Relaxed structures from a DFT study of one H2 molecule in amorphous SiO2

They can include metastable forms, forms that only their symmetry keeps from distorting, and reference structures, such as a clean host or a free molecule. Many lattices were held, and may come from another functional. Learned potentials proposed many of the starting structures, and made any amorphous part.

A cell of the film with one added H2 (2 H, 72 O and 36 Si atoms), relaxed in r2SCAN+rVV10:
110
Lattice="11.5768 0.2785 -0.1733 0.2785 11.6497 -0.3982 -0.1733 -0.3982 12.0152" pbc="T T T"
O 2.817 7.271 -0.124
O 5.114 8.757 -0.108
Si 1.21 6.981 -0.03
Si 5.261 3.117 0.075
O 0.268 8.313 0.062
Si 11.153 0.364 0.179
Si 0.265 3.048 0.568
Si 3.793 8.288 0.709
O 11.472 1.808 0.817
O 4.235 4.148 0.813
O 2.874 9.638 0.775
O 10.814 10.883 0.752
O 9.348 8.572 0.91
Si 10.827 9.282 0.958
O 1.768 3.318 1.079
O 10.824 4.35 1.086
O 5.741 2.039 1.206
O 1.022 6.275 1.395
Si 3.077 3.755 1.894
O 7.065 7.453 1.961
O 9.367 6.208 2.096
O 4.366 7.651 2.094
Si 8.668 7.655 2.091
Si 10.411 5.048 2.47
O 11.286 9.131 2.511
Si 5.093 1.778 2.694
O 3.645 2.509 2.754
O 2.727 4.981 2.892
Si 1.456 5.987 2.914
Si 5.787 7.847 2.897
O 4.834 0.23 3.104
O 5.943 9.426 3.171
O 9.746 3.912 3.36
O 0.111 5.301 3.508
O 8.985 8.39 3.516
O 6.11 2.509 3.711
O 1.811 7.328 3.731
Si 10.351 9.2 3.844
Si 5.444 10.781 3.862
O 9.921 10.697 4.238
O 5.838 6.976 4.269
O 9.364 1.669 4.513
O 6.64 11.422 4.716
Si 9.419 3.269 4.771
O 4.267 10.375 4.892
O 11.253 8.504 4.986
Si 6.416 3.266 5.098
O 7.936 3.793 5.16
H 9.119 6.358 5.166
Si 1.261 7.889 5.153
O 5.437 4.538 5.279
H 9.839 6.299 5.343
Si 9.55 0.398 5.486
Si 5.588 6.12 5.63
O 2.044 9.233 5.557
O 10.497 3.664 5.936
Si 3.227 10.177 6.107
O 1.525 6.685 6.192
O 10.904 0.611 6.339
O 6.249 2.175 6.285
O 4.205 6.666 6.273
Si 6.711 0.632 6.421
O 8.313 0.414 6.556
O 6.799 6.239 6.716
O 2.419 0.005 6.87
Si 2.827 6.339 7.072
O 2.794 4.789 7.444
Si 10.223 3.873 7.539
O 3.792 9.516 7.489
O 8.974 4.861 7.571
O 5.905 0.085 7.708
Si 10.878 1.074 7.891
O 3.191 2.312 7.92
Si 7.803 5.874 7.943
O 9.922 2.377 8.12
Si 2.341 0.964 8.156
O 7.126 9.507 8.341
O 10.614 11.428 8.285
O 11.412 4.505 8.449
O 2.718 7.271 8.392
O 8.496 7.256 8.439
O 0.787 1.263 8.476
Si 3.232 3.771 8.61
Si 6.724 11.042 8.656
Si 3.555 8.589 8.809
O 4.678 4.177 9.181
O 7.07 5.112 9.166
O 5.002 8.071 9.295
Si 8.086 8.571 9.266
O 2.947 0.229 9.446
Si 9.531 11.134 9.441
O 7.802 0.134 9.536
O 9.353 9.518 9.664
O 2.169 3.841 9.819
O 5.615 11.143 9.819
Si 0.606 4.164 10.052
Si 5.861 4.711 10.14
O 2.781 9.285 10.052
Si 4.017 0.329 10.634
O 7.251 8.098 10.583
Si 5.702 7.644 10.687
O 0.527 5.611 10.802
O 4.334 1.872 10.933
O 5.488 6.063 10.938
O 0.011 2.974 10.992
O 9.818 0.24 11.126
O 6.197 3.592 11.283
O 1.035 10.747 11.317
Si 2.512 10.127 11.426
O 3.617 11.309 11.536

A cell of the film with one added H2 (2 H, 72 O and 36 Si atoms), relaxed in r2SCAN+rVV10:
110
Lattice="11.4081 0.2231 0.1478 0.2229 12.0445 -0.0939 0.1478 -0.094 12.0392" pbc="T T T"
O 3.102 10.218 0.09
Si 1.755 9.322 0.193
Si 6.125 0.234 0.407
O 10.656 7.311 0.351
O 7.454 11.129 0.425
O 2.2 7.835 0.595
O 2.985 0.731 0.717
Si 7.948 9.622 0.712
O 9.565 9.744 0.665
O 8.217 3.854 0.784
Si 1.98 6.347 1.175
O 0.732 9.832 1.334
O 10.705 1.428 1.463
O 5.382 0.451 1.821
Si 10.565 6.988 1.935
Si 10.598 9.87 1.925
Si 3.805 0.738 2.112
Si 8.232 4.764 2.123
O 0.625 6.143 2.073
O 3.139 5.907 2.19
O 9.354 5.943 2.167
O 7.608 9.13 2.219
O 6.738 5.392 2.25
O 10.427 8.426 2.7
O 10.281 11.205 2.785
Si 10.135 0.79 2.86
O 3.788 2.096 2.999
O 3.604 11.529 2.965
O 8.579 1.267 3.058
O 5.727 7.636 3.222
O 8.536 3.819 3.397
Si 6.051 6.076 3.544
Si 6.689 8.907 3.53
O 5.874 10.266 3.724
Si 3.166 5.826 3.796
Si 7.879 2.447 3.941
O 6.264 2.61 3.881
O 11.124 1.329 4.036
O 4.699 5.401 4.091
Si 4.654 11.191 4.173
Si 4.787 2.098 4.314
O 2.758 7.292 4.385
O 2.254 4.684 4.495
O 4.978 0.567 4.827
O 7.111 5.955 4.756
O 7.479 8.531 4.916
O 0.316 7.203 5.326
O 3.837 10.417 5.298
Si 0.401 1.149 5.37
O 8.263 2.155 5.471
O 4.005 2.926 5.457
O 1.536 11.877 5.486
O 1.35 2.462 5.572
Si 1.825 7.715 5.641
Si 2.525 3.583 5.668
Si 7.624 7.123 5.744
O 1.675 9.29 5.939
O 9.176 6.807 6.003
Si 2.457 10.685 6.072
O 9.995 3.874 6.518
O 10.557 1.357 6.579
Si 10.607 7.191 6.603
Si 9.308 2.402 6.652
O 2.43 7.028 6.965
O 2.565 4.376 7.096
O 6.754 7.046 7.114
O 11.167 5.97 7.533
O 10.411 8.552 7.471
O 2.942 11.081 7.565
Si 10.518 4.55 7.902
Si 2.934 5.783 7.851
O 8.437 2.441 8.038
O 4.526 5.943 8.064
O 6.729 4.581 8.156
Si 6.111 6.086 8.268
O 1.798 1.39 8.52
O 11.453 3.485 8.66
O 9.218 4.802 8.838
Si 2.242 11.873 8.765
Si 7.947 3.779 8.853
Si 9.931 8.646 9.004
O 0.795 11.21 8.969
H 4.083 9.014 9.078
O 8.376 8.269 9.189
O 2.21 5.915 9.297
Si 1.05 2.453 9.48
H 4.234 8.6 9.68
O 10.157 10.079 9.676
O 6.441 6.706 9.761
O 10.817 7.574 9.819
O 2.114 3.488 10.096
O 3.085 11.805 10.122
Si 11.496 10.667 10.339
O 7.523 3.405 10.352
Si 7.722 7.446 10.431
Si 1.648 4.98 10.484
O 0.411 1.756 10.8
O 11.413 5.271 10.762
O 1.105 9.341 10.815
O 8.808 6.347 10.989
Si 10.427 6.543 10.981
O 5.357 11.643 11.32
O 9.327 1.798 11.382
Si 3.755 11.545 11.537
O 11.1 11.7 11.498
Si 8.009 2.657 11.692
O 7.462 8.486 11.663
Si 10.737 1.227 11.883
O 2.237 5.296 11.933
O 6.862 1.588 12.069

A cell of the film with one added H2 (2 H, 72 O and 36 Si atoms), relaxed in r2SCAN+rVV10:
110
Lattice="11.4081 0.2231 0.1478 0.2229 12.0445 -0.0939 0.1478 -0.094 12.0392" pbc="T T T"
O 3.107 10.219 0.085
Si 1.759 9.325 0.191
Si 6.125 0.243 0.413
O 10.656 7.316 0.355
O 7.453 11.136 0.426
O 2.2 7.837 0.596
O 2.981 0.732 0.732
Si 7.95 9.63 0.715
O 9.566 9.752 0.668
O 8.223 3.862 0.786
Si 1.98 6.35 1.18
O 0.736 9.837 1.331
O 10.711 1.433 1.467
O 5.382 0.453 1.828
Si 10.565 6.994 1.939
Si 10.602 9.876 1.926
Si 3.806 0.737 2.124
Si 8.235 4.769 2.127
O 0.626 6.148 2.078
O 3.139 5.913 2.196
O 9.354 5.95 2.174
O 7.612 9.138 2.222
O 6.739 5.394 2.253
O 10.43 8.433 2.701
O 10.288 11.21 2.788
Si 10.141 0.795 2.864
O 3.789 2.095 3.011
O 3.608 11.528 2.977
O 8.585 1.271 3.061
O 5.732 7.64 3.224
O 8.538 3.822 3.4
Si 6.053 6.079 3.546
Si 6.694 8.912 3.534
O 5.88 10.269 3.733
Si 3.167 5.832 3.803
Si 7.882 2.449 3.944
O 6.267 2.61 3.885
O 11.13 1.333 4.041
O 4.701 5.407 4.096
Si 4.659 11.192 4.186
Si 4.791 2.099 4.324
O 2.761 7.298 4.392
O 2.258 4.69 4.503
O 4.983 0.569 4.839
O 7.116 5.957 4.756
O 7.484 8.533 4.919
O 0.317 7.21 5.328
O 3.843 10.418 5.31
Si 0.406 1.153 5.376
O 8.267 2.155 5.473
O 4.01 2.932 5.465
O 1.544 11.882 5.494
O 1.354 2.467 5.577
Si 1.826 7.722 5.646
Si 2.53 3.587 5.675
Si 7.627 7.123 5.746
O 1.677 9.296 5.947
O 9.179 6.808 6.007
Si 2.463 10.689 6.082
O 9.996 3.877 6.519
O 10.561 1.361 6.584
Si 10.61 7.195 6.605
Si 9.31 2.405 6.655
O 2.426 7.032 6.971
O 2.571 4.379 7.104
O 6.757 7.045 7.115
O 11.169 5.973 7.535
O 10.413 8.556 7.473
O 2.948 11.087 7.574
Si 10.515 4.556 7.903
Si 2.933 5.789 7.858
O 8.437 2.445 8.039
O 4.524 5.958 8.073
O 6.72 4.582 8.164
Si 6.11 6.09 8.272
H 5.165 1.308 8.402
O 1.794 1.399 8.52
H 4.75 1.911 8.544
O 11.446 3.491 8.667
O 9.21 4.81 8.834
Si 2.245 11.884 8.769
Si 7.944 3.781 8.855
Si 9.935 8.651 9.006
O 0.797 11.22 8.97
O 8.38 8.276 9.192
O 2.21 5.92 9.305
Si 1.046 2.459 9.483
O 10.163 10.085 9.676
O 6.444 6.716 9.761
O 10.819 7.579 9.822
O 2.112 3.492 10.098
O 3.079 11.819 10.132
Si 11.501 10.674 10.339
O 7.527 3.408 10.355
Si 7.724 7.453 10.433
Si 1.647 4.983 10.491
O 0.409 1.761 10.803
O 11.412 5.275 10.767
O 1.112 9.347 10.812
O 8.809 6.353 10.991
Si 10.428 6.548 10.984
O 5.355 11.657 11.326
O 9.325 1.798 11.389
Si 3.753 11.554 11.544
O 11.104 11.703 11.502
Si 8.01 2.662 11.697
O 7.467 8.494 11.665
Si 10.738 1.23 11.887
O 2.235 5.295 11.941
O 6.862 1.598 12.081

A cell of the film with one added H2 (2 H, 72 O and 36 Si atoms), relaxed in r2SCAN+rVV10:
110
Lattice="11.4081 0.2231 0.1478 0.2229 12.0445 -0.0939 0.1478 -0.094 12.0392" pbc="T T T"
O 3.112 10.218 0.082
Si 1.758 9.333 0.193
Si 6.145 0.228 0.409
O 10.66 7.301 0.353
O 7.451 11.106 0.447
H 4.809 4.063 0.603
O 2.192 7.845 0.605
O 2.996 0.733 0.707
Si 7.953 9.603 0.724
O 9.569 9.733 0.667
O 8.203 3.869 0.784
Si 1.976 6.352 1.174
O 0.736 9.854 1.33
O 10.709 1.432 1.459
O 5.397 0.48 1.814
Si 10.568 6.989 1.939
Si 10.604 9.875 1.924
Si 3.816 0.745 2.102
Si 8.227 4.775 2.126
O 0.627 6.14 2.078
O 3.14 5.903 2.182
O 9.351 5.952 2.175
O 7.62 9.107 2.232
O 6.734 5.407 2.257
O 10.444 8.43 2.7
O 10.276 11.21 2.781
Si 10.134 0.795 2.855
O 3.623 11.526 2.946
O 3.784 2.096 2.999
O 8.579 1.275 3.051
O 5.72 7.643 3.245
O 8.531 3.826 3.397
Si 6.696 8.906 3.543
Si 6.045 6.081 3.555
O 5.893 10.273 3.73
Si 3.159 5.822 3.789
Si 7.877 2.451 3.937
O 6.262 2.612 3.88
O 11.122 1.335 4.031
O 4.692 5.399 4.09
Si 4.661 11.191 4.167
Si 4.785 2.098 4.314
O 2.748 7.287 4.373
O 2.249 4.679 4.488
O 4.976 0.567 4.827
O 7.103 5.952 4.768
O 7.489 8.528 4.927
O 0.312 7.189 5.33
O 3.833 10.414 5.282
Si 0.399 1.149 5.365
O 8.264 2.157 5.466
O 4.002 2.926 5.457
O 1.537 11.877 5.474
O 1.347 2.462 5.574
Si 1.82 7.712 5.632
Si 2.523 3.582 5.665
Si 7.627 7.117 5.753
O 1.666 9.288 5.919
O 9.176 6.788 6.012
Si 2.453 10.681 6.058
O 10.001 3.866 6.525
O 10.554 1.351 6.574
Si 10.608 7.175 6.61
Si 9.306 2.397 6.651
O 2.436 7.034 6.956
O 2.566 4.382 7.09
O 6.756 7.05 7.123
O 11.171 5.958 7.544
O 10.408 8.539 7.474
O 2.934 11.068 7.554
Si 2.934 5.788 7.845
Si 10.525 4.536 7.912
O 8.429 2.435 8.033
O 4.526 5.949 8.067
O 6.729 4.582 8.152
Si 6.111 6.086 8.272
O 1.832 1.393 8.518
O 11.459 3.467 8.668
O 9.221 4.787 8.844
Si 2.256 11.872 8.759
Si 7.944 3.773 8.851
Si 9.933 8.644 9.007
O 0.799 11.234 8.978
O 8.378 8.27 9.201
O 2.207 5.926 9.289
Si 1.075 2.448 9.481
O 10.165 10.082 9.663
O 6.442 6.705 9.764
O 10.82 7.577 9.826
O 2.128 3.5 10.088
O 3.113 11.789 10.106
O 7.508 3.404 10.348
Si 11.493 10.682 10.337
Si 7.724 7.439 10.437
Si 1.648 4.987 10.476
O 0.464 1.736 10.807
O 11.413 5.267 10.752
O 1.107 9.36 10.816
O 8.811 6.339 10.988
Si 10.429 6.538 10.981
O 5.374 11.644 11.323
O 9.377 1.873 11.358
Si 3.771 11.544 11.53
O 11.067 11.711 11.49
Si 8.024 2.671 11.685
O 7.465 8.469 11.676
Si 10.754 1.242 11.877
O 2.228 5.311 11.926
H 4.887 3.684 11.956
O 6.924 1.557 12.057

A cell of the film with one added H2 (2 H, 72 O and 36 Si atoms), relaxed in r2SCAN+rVV10:
110
Lattice="11.4081 0.2231 0.1478 0.2229 12.0445 -0.0939 0.1478 -0.094 12.0392" pbc="T T T"
O 3.108 10.231 0.086
Si 1.762 9.334 0.197
Si 6.134 0.24 0.406
O 10.657 7.315 0.351
O 7.46 11.132 0.423
O 2.211 7.853 0.614
O 2.994 0.744 0.714
Si 7.954 9.625 0.709
O 9.57 9.749 0.665
O 8.235 3.855 0.782
Si 1.99 6.358 1.175
O 0.734 9.848 1.332
O 10.685 1.416 1.46
H 1.481 3.151 1.499
O 5.389 0.455 1.819
Si 10.572 6.993 1.935
Si 10.602 9.874 1.927
Si 3.812 0.745 2.11
H 1.082 3.349 2.096
Si 8.246 4.762 2.123
O 0.636 6.155 2.072
O 6.75 5.387 2.249
O 3.148 5.902 2.184
O 9.367 5.943 2.171
O 7.614 9.129 2.215
O 10.433 8.43 2.699
O 10.278 11.202 2.795
Si 10.128 0.786 2.862
O 3.8 2.1 2.998
O 3.609 11.534 2.959
O 8.573 1.261 3.066
O 5.734 7.631 3.216
O 8.55 3.815 3.396
Si 6.059 6.071 3.54
Si 6.693 8.905 3.525
O 5.876 10.262 3.717
Si 3.173 5.824 3.79
Si 7.883 2.449 3.945
O 6.27 2.619 3.886
O 11.12 1.334 4.032
O 4.706 5.398 4.088
Si 4.66 11.192 4.167
Si 4.795 2.099 4.315
O 2.763 7.29 4.377
O 2.261 4.682 4.49
O 4.99 0.566 4.821
O 7.118 5.952 4.754
O 7.483 8.53 4.911
O 0.32 7.202 5.32
O 3.84 10.421 5.291
Si 0.402 1.15 5.365
O 8.267 2.16 5.476
O 4.008 2.922 5.458
O 1.536 11.877 5.477
O 1.352 2.463 5.565
Si 1.83 7.716 5.631
Si 2.53 3.581 5.663
Si 7.629 7.122 5.74
O 1.68 9.29 5.931
O 9.181 6.807 6.002
Si 2.46 10.687 6.065
O 10.004 3.873 6.521
O 10.561 1.357 6.579
Si 10.614 7.19 6.599
Si 9.313 2.403 6.656
O 2.435 7.028 6.955
O 2.57 4.375 7.091
O 6.758 7.046 7.11
O 11.175 5.97 7.529
O 10.42 8.551 7.468
O 2.944 11.088 7.557
Si 2.936 5.784 7.844
Si 10.525 4.552 7.904
O 8.443 2.445 8.041
O 4.527 5.95 8.064
O 6.731 4.584 8.156
Si 6.113 6.089 8.266
O 1.803 1.396 8.524
O 11.457 3.488 8.669
O 9.221 4.808 8.836
Si 2.249 11.878 8.761
Si 7.951 3.784 8.854
Si 9.939 8.644 9
O 0.804 11.212 8.967
O 8.384 8.269 9.184
O 2.205 5.916 9.285
Si 1.055 2.456 9.488
O 10.168 10.077 9.67
O 6.444 6.715 9.756
O 10.822 7.572 9.817
O 2.117 3.494 10.105
O 3.097 11.809 10.115
Si 11.505 10.667 10.335
O 7.525 3.414 10.353
Si 7.727 7.449 10.427
Si 1.65 4.989 10.481
O 0.423 1.755 10.809
O 11.415 5.272 10.766
O 1.115 9.344 10.816
O 8.81 6.35 10.989
Si 10.43 6.544 10.982
O 5.365 11.654 11.318
O 9.334 1.805 11.364
Si 3.763 11.557 11.533
O 11.101 11.7 11.491
Si 8.019 2.662 11.688
O 7.47 8.492 11.658
Si 10.736 1.225 11.879
O 2.249 5.328 11.919
O 6.875 1.593 12.072

A cell of the film with one added H2 (2 H, 72 O and 36 Si atoms), relaxed in r2SCAN+rVV10:
110
Lattice="11.4081 0.2231 0.1478 0.2229 12.0445 -0.0939 0.1478 -0.094 12.0392" pbc="T T T"
O 3.107 10.23 0.067
Si 1.753 9.343 0.178
O 10.636 7.333 0.333
Si 6.123 0.265 0.392
O 7.46 11.168 0.408
H 5.03 7.136 0.549
O 2.179 7.855 0.592
O 9.57 9.779 0.65
O 2.978 0.748 0.698
Si 7.954 9.659 0.684
O 8.222 3.88 0.762
Si 1.964 6.363 1.166
O 0.734 9.867 1.317
O 10.697 1.449 1.446
O 5.376 0.475 1.805
Si 10.549 7.013 1.918
Si 10.601 9.898 1.911
Si 3.798 0.757 2.094
Si 8.226 4.783 2.106
O 0.605 6.157 2.055
O 6.726 5.396 2.232
O 3.115 5.916 2.185
O 9.335 5.974 2.158
O 7.598 9.151 2.183
O 10.425 8.453 2.68
Si 10.131 0.814 2.845
O 10.282 11.229 2.776
O 3.597 11.545 2.943
O 8.572 1.284 3.042
O 3.778 2.114 2.983
O 5.725 7.65 3.192
O 8.532 3.835 3.377
Si 6.044 6.09 3.522
Si 6.685 8.925 3.498
O 5.865 10.279 3.698
Si 3.158 5.844 3.79
Si 7.872 2.464 3.923
O 6.257 2.627 3.863
O 11.118 1.359 4.02
O 4.693 5.421 4.076
Si 4.647 11.206 4.151
Si 4.78 2.114 4.297
O 2.761 7.313 4.377
O 2.248 4.705 4.494
O 7.112 5.974 4.729
O 4.972 0.581 4.806
O 7.48 8.55 4.881
O 0.313 7.222 5.3
O 3.828 10.433 5.275
Si 0.394 1.17 5.354
O 4 2.941 5.443
O 8.255 2.173 5.453
O 1.528 11.895 5.466
O 1.346 2.48 5.564
Si 1.82 7.736 5.626
Si 2.522 3.599 5.661
Si 7.622 7.144 5.714
O 1.668 9.31 5.925
O 9.173 6.832 5.983
Si 2.451 10.705 6.053
O 9.99 3.893 6.497
O 10.549 1.376 6.563
Si 9.3 2.422 6.634
Si 10.607 7.211 6.58
O 2.414 7.046 6.953
O 2.567 4.392 7.09
O 6.745 7.069 7.079
O 10.422 8.573 7.448
O 11.165 5.988 7.509
O 2.94 11.105 7.543
Si 2.927 5.805 7.839
Si 10.514 4.57 7.88
O 8.428 2.466 8.018
O 4.52 5.977 8.045
O 6.722 4.609 8.137
Si 6.106 6.115 8.24
O 1.798 1.412 8.507
O 11.448 3.504 8.641
Si 2.243 11.894 8.747
Si 7.941 3.805 8.833
O 9.213 4.826 8.815
Si 9.937 8.667 8.978
O 0.796 11.231 8.952
O 8.381 8.29 9.148
O 2.207 5.939 9.287
Si 1.044 2.474 9.464
O 6.439 6.748 9.724
O 10.16 10.098 9.656
O 10.816 7.594 9.799
O 2.105 3.512 10.08
O 3.089 11.82 10.101
O 7.52 3.43 10.332
Si 11.497 10.689 10.322
Si 7.722 7.481 10.397
Si 1.638 5.002 10.471
O 11.403 5.293 10.746
O 0.402 1.779 10.783
O 1.106 9.362 10.8
O 8.797 6.374 10.96
Si 10.417 6.565 10.96
O 5.357 11.666 11.306
O 9.317 1.814 11.363
Si 3.755 11.562 11.519
O 11.098 11.722 11.479
O 7.48 8.537 11.618
Si 8.005 2.683 11.673
Si 10.729 1.248 11.865
O 2.226 5.317 11.922
H 5.14 6.563 12.02
O 6.851 1.623 12.055

A cell of the film with one added H2 (2 H, 72 O and 36 Si atoms), relaxed in r2SCAN+rVV10:
110
Lattice="11.4081 0.2231 0.1478 0.2229 12.0445 -0.0939 0.1478 -0.094 12.0392" pbc="T T T"
O 3.116 10.195 0.12
Si 1.767 9.301 0.223
Si 6.133 0.216 0.44
O 10.665 7.292 0.389
O 7.462 11.111 0.455
O 2.209 7.812 0.623
Si 7.958 9.605 0.747
O 9.575 9.728 0.701
O 2.992 0.708 0.755
O 8.23 3.835 0.821
Si 1.988 6.327 1.213
O 0.744 9.811 1.365
O 10.717 1.411 1.499
O 5.39 0.426 1.855
Si 10.573 6.971 1.973
Si 10.61 9.852 1.96
Si 3.813 0.714 2.149
O 0.635 6.126 2.112
Si 8.243 4.745 2.16
O 3.148 5.893 2.229
O 9.364 5.926 2.207
O 6.748 5.371 2.286
O 7.619 9.116 2.256
O 10.437 8.41 2.736
O 10.296 11.188 2.82
Si 10.147 0.773 2.896
O 3.798 2.073 3.034
O 3.613 11.506 3.003
O 8.59 1.247 3.094
O 5.739 7.617 3.256
O 8.546 3.799 3.434
Si 6.062 6.057 3.58
Si 6.7 8.889 3.566
Si 3.176 5.811 3.835
O 5.884 10.246 3.764
O 6.274 2.588 3.916
Si 7.889 2.426 3.976
O 11.134 1.314 4.072
O 4.709 5.383 4.127
Si 4.663 11.17 4.212
Si 4.796 2.078 4.35
O 2.771 7.276 4.427
O 2.265 4.668 4.534
O 7.122 5.936 4.792
O 4.987 0.547 4.865
O 7.489 8.512 4.953
O 3.847 10.397 5.337
Si 0.411 1.133 5.406
O 0.326 7.187 5.363
O 8.272 2.134 5.507
O 4.015 2.908 5.492
O 1.546 11.859 5.521
O 1.361 2.445 5.609
Si 2.536 3.566 5.706
Si 1.835 7.699 5.68
Si 7.634 7.103 5.781
O 9.186 6.788 6.041
O 1.683 9.273 5.978
Si 2.466 10.668 6.109
O 10.567 1.34 6.616
O 10.003 3.857 6.552
Si 10.618 7.174 6.64
Si 9.317 2.384 6.688
O 2.436 7.011 7.006
O 2.577 4.359 7.134
O 6.764 7.025 7.151
O 10.42 8.534 7.509
O 11.177 5.952 7.568
O 2.952 11.068 7.601
Si 10.525 4.533 7.936
Si 2.942 5.766 7.891
O 8.446 2.424 8.074
O 4.534 5.93 8.105
O 6.734 4.561 8.194
Si 6.12 6.068 8.306
O 1.804 1.373 8.554
O 11.459 3.468 8.696
Si 2.248 11.857 8.8
Si 7.955 3.761 8.89
O 9.224 4.787 8.871
Si 9.941 8.626 9.041
H 4.397 9.237 9.041
O 0.801 11.194 9.001
O 8.387 8.248 9.227
O 2.221 5.898 9.339
Si 1.056 2.435 9.515
H 4.371 8.719 9.578
O 10.167 10.059 9.714
O 6.452 6.686 9.799
O 10.827 7.554 9.856
O 2.121 3.469 10.13
O 3.088 11.79 10.159
O 7.535 3.386 10.389
Si 11.507 10.65 10.373
Si 1.656 4.959 10.524
Si 7.732 7.426 10.469
O 0.417 1.738 10.834
O 11.421 5.251 10.801
O 1.12 9.324 10.845
O 8.818 6.327 11.026
Si 10.437 6.523 11.019
O 9.333 1.774 11.42
O 5.365 11.63 11.352
O 11.113 11.681 11.535
Si 3.764 11.526 11.571
Si 8.019 2.638 11.73
O 7.474 8.466 11.701
Si 10.746 1.207 11.919
O 2.244 5.269 11.976
O 6.87 1.572 12.109

A cell of the film with one added H2 (2 H, 72 O and 36 Si atoms), relaxed in r2SCAN+rVV10:
110
Lattice="11.881 -0.0598 -0.2969 -0.0683 11.3876 -0.4657 -0.3172 -0.477 11.2424" pbc="T T T"
O 8.462 9.526 -0.242
Si 2.663 0.464 -0.065
O 4.061 1.264 -0.149
O 5.253 3.549 -0.128
Si 10.97 4.689 -0.087
Si 7.26 6.029 -0.078
Si 0.968 2.71 0.201
H 5.408 9.714 0.156
O 2.085 3.872 0.584
O 8.217 7.125 0.596
H 5.085 9.793 0.825
O 8.564 0.664 0.9
O 9.844 4.148 0.952
Si 8.805 8.559 1.002
O 11.54 10.778 1.012
O 6.759 5.126 1.158
O 0.168 5.511 1.159
Si 5.904 3.765 1.331
O 10.398 8.417 1.282
O 2.246 0.172 1.47
O 0.418 2.061 1.592
Si 1.687 5.123 1.569
O 2.561 6.487 1.58
O 1.142 8.697 1.657
O 6.709 2.421 1.754
Si 11.622 9.334 1.765
Si 0.817 0.603 2.145
Si 7.858 1.349 2.171
O 8.209 9.163 2.369
Si 9.739 3.691 2.521
O 4.848 4.132 2.504
Si 2.168 7.785 2.502
O 9.075 2.231 2.787
O 3.474 8.617 2.953
O 7.228 0.173 3.128
O 1.689 4.615 3.087
O 8.765 4.812 3.155
O 11.139 3.659 3.328
Si 7.242 10.043 3.306
O 5.888 9.149 3.431
O 11.654 9.665 3.379
O 0.888 0.693 3.743
O 4.768 6.537 3.706
Si 4.998 4.938 3.909
O 1.393 7.395 3.867
Si 4.704 8.16 3.914
Si 0.642 4.225 4.252
Si 0.377 11.028 4.433
O 6.494 4.871 4.503
Si 8.088 4.845 4.608
O 7.821 10.169 4.805
O 4.007 4.148 4.914
O 1.486 3.139 5.087
O 0.363 5.49 5.233
O 1.741 10.857 5.317
O 8.453 3.507 5.412
O 8.746 6.091 5.399
Si 1.162 6.887 5.374
O 4.494 8.362 5.521
O 11.213 0.197 5.608
Si 2.957 3.268 5.77
O 3.395 1.713 6.05
O 2.6 6.639 6.09
Si 7.889 10.972 6.194
O 8.404 1.096 6.348
O 0.301 7.932 6.262
Si 8.919 2.583 6.621
O 10.547 2.56 6.628
Si 3.741 7.588 6.741
Si 2.389 0.647 6.762
Si 11.427 1.232 6.863
Si 9.273 6.167 6.92
O 2.791 4.06 7.154
O 9.833 7.647 7.188
O 8.96 10.268 7.176
O 1.132 1.535 7.312
O 10.521 5.164 7.296
O 6.503 -0.354 7.378
Si 11.412 7.993 7.389
O 4.796 6.803 7.694
O 2.923 8.641 7.657
O 8.025 5.792 7.868
O 3.087 -0.085 8.001
O 8.232 3.136 7.992
O 11.417 9.5 7.952
O 10.88 0.623 8.247
Si 10.212 10.574 8.16
O 5.85 4.466 8.346
Si 3.274 9.988 8.44
Si 7.473 4.437 8.568
Si 11.506 5.376 8.59
Si 2.515 4.113 8.726
O 0.148 6.98 8.753
O 4.85 10.047 8.781
Si 5.997 -0.179 8.905
Si 4.956 5.728 8.911
O 0.938 4.47 8.976
O 5.377 1.311 9.145
O 3.057 2.705 9.336
O 3.457 5.284 9.345
O 9.732 10.637 9.695
O 2.381 10.055 9.792
O 7.231 -0.43 9.883
O 10.499 5.203 9.877
Si 4.274 1.985 10.131
O 7.749 4.553 10.16
O 5.759 6.245 10.246
O 11.272 2.875 10.455
Si 8.309 10.554 10.453
O 1.225 1.011 10.57
